Relaxed point defects in In3Te2 (R-3m)

Each is one defect in a periodic cell, named by the atoms that it adds and removes. Nearby atoms may have rearranged, and its site needn't be the most stable one. Unless it was free, the lattice is the bulk crystal's, which may come from another functional.

One interstitial F atom (FIn39Te26), relaxed in r2SCAN+rVV10 with the lattice free:
66
Lattice="-6.5337 -6.2871 9.2583 -8.7116 2.5148 -9.2583 0 0 -27.775" pbc="T T T"
Te -6.412 1.214 -29.68
In -8.705 -0.073 -27.748
In -4.261 -0.058 -27.707
Te -6.519 -1.264 -25.863
Te -10.88 -1.235 -25.888
Te -2.184 -1.289 -25.838
In -6.566 1.278 -24.153
In -4.373 -2.559 -24.123
In -13.082 -2.466 -24.122
In -8.719 -2.507 -24.147
In -6.547 -3.785 -22.191
In -10.875 -3.713 -22.237
In -8.712 0.008 -22.214
In -4.402 0.012 -22.24
Te -8.741 -5.016 -20.477
Te -6.552 -1.271 -20.475
Te -10.908 -1.221 -20.504
Te -2.301 -1.343 -20.421
In -8.741 -2.502 -18.553
In -6.564 1.252 -18.557
In -13.022 -2.452 -18.489
In -4.478 -2.57 -18.449
Te -10.928 -3.754 -16.63
Te -6.583 -3.753 -16.579
Te -8.743 0.022 -16.619
Te -4.394 -0.011 -16.605
In -8.761 -5.046 -14.863
In -10.907 -1.247 -14.889
In -6.589 -1.222 -14.865
In -2.169 -1.242 -14.894
F -6.547 -6.281 -14.152
In -13.088 -2.498 -12.956
In -8.784 -2.511 -12.979
In -4.347 -2.483 -12.982
In -6.563 1.273 -12.932
In -6.547 -6.281 -12.049
Te -10.926 -3.785 -11.245
Te -6.572 -3.625 -11.163
Te -8.723 -0.011 -11.219
Te -4.384 0.02 -11.216
In -10.901 -1.268 -9.294
In -2.192 -1.231 -9.298
In -8.803 -5.001 -9.231
In -6.545 -1.126 -9.191
Te -6.547 -6.281 -7.387
Te -13.085 -2.532 -7.361
Te -8.722 -2.536 -7.372
Te -4.371 -2.478 -7.346
Te -6.518 1.288 -7.321
In -10.905 -3.772 -5.631
In -6.55 -3.789 -5.636
In -8.687 -0.014 -5.605
In -4.323 0.028 -5.607
In -8.73 -5.035 -3.697
In -10.871 -1.301 -3.72
In -6.536 -1.283 -3.724
In -2.175 -1.242 -3.674
Te -6.547 -6.281 -1.975
Te -13.066 -2.498 -1.96
Te -8.696 -2.519 -1.987
Te -4.349 -2.503 -1.958
In -10.889 -3.756 -0.036
In -6.529 -3.775 -0.04
Te -8.703 -5.016 1.897
In -6.547 -6.281 3.636
In -6.547 -6.281 9.24
